Relaxed structures: Ag3Sn with Pd on 9 of 18 Ag sites and Pb on 1 of 6 Sn sites

The cell and atoms relaxed within their starting symmetry. The learned potential PET-MAD chose the sites of any additives.

The crystal (Ag9PbPd9Sn5), relaxed in r2SCAN:
24
Lattice="6.4724 0.139 -0.2315 3.1208 7.3477 0.2823 0.2552 2.1653 8.9916" pbc="T T T"
Pb 5.591 3.229 0.794
Ag 2.405 3.233 0.891
Pd 3.958 0.778 1.436
Ag 0.949 0.745 1.583
Ag 5.662 5.826 2.264
Sn 2.337 5.843 2.606
Pd 7.358 3.71 3.063
Pd 4.054 3.742 3.17
Ag 5.722 1.51 3.553
Sn 2.598 1.535 3.808
Pd 4.179 6.6 4.541
Pd 7.213 6.623 4.491
Sn 5.761 4.426 5.259
Ag 2.534 4.381 5.38
Pd 4.276 2.201 5.923
Pd 0.914 2.13 6.016
Sn 9.01 7.324 6.452
Ag 5.757 7.36 6.801
Pd 7.462 5.247 7.354
Pd 4.199 5.175 7.462
Sn 2.685 2.933 8.067
Ag 5.902 2.963 8.091
Ag 7.562 7.919 8.889
Ag 4.108 7.859 9.039
